Relaxed point defects in Zr3AlN (Cmcm)

Each is one defect in a periodic cell, named by the atoms that it adds and removes. Nearby atoms may have rearranged, and its site needn't be the most stable one. Unless it was free, the lattice is the bulk crystal's, which may come from another functional.

One interstitial He atom (Al4HeN4Zr12), relaxed in r2SCAN with the lattice free:
21
Lattice="6.7603 -0.0027 0.002 5.0727 -5.8153 0.0138 10.1378 0.0149 -9.0064" pbc="T T T"
N 13.483 0.011 -8.969
N 16.859 -0.003 -8.98
Zr 11.794 -1.457 -8.563
Zr 15.167 -1.447 -8.588
Al 16.828 -2.98 -6.856
Al 13.518 -2.965 -6.763
Zr 15.186 -5.312 -6.701
Zr 18.544 -5.24 -6.728
Zr 11.874 -1.489 -4.923
Zr 8.333 -1.441 -4.898
N 6.726 -0.002 -4.48
N 10.101 -0.045 -4.453
He 10.112 -2.443 -4.364
Zr 13.489 -4.327 -4.091
Zr 10.105 -4.428 -4.032
Al 5.07 -2.88 -2.195
Al 8.383 -2.885 -2.182
Zr 6.721 -0.553 -2.222
Zr 3.347 -0.524 -2.193
Zr 6.716 -4.376 -0.379
Zr 10.116 -4.35 -0.378
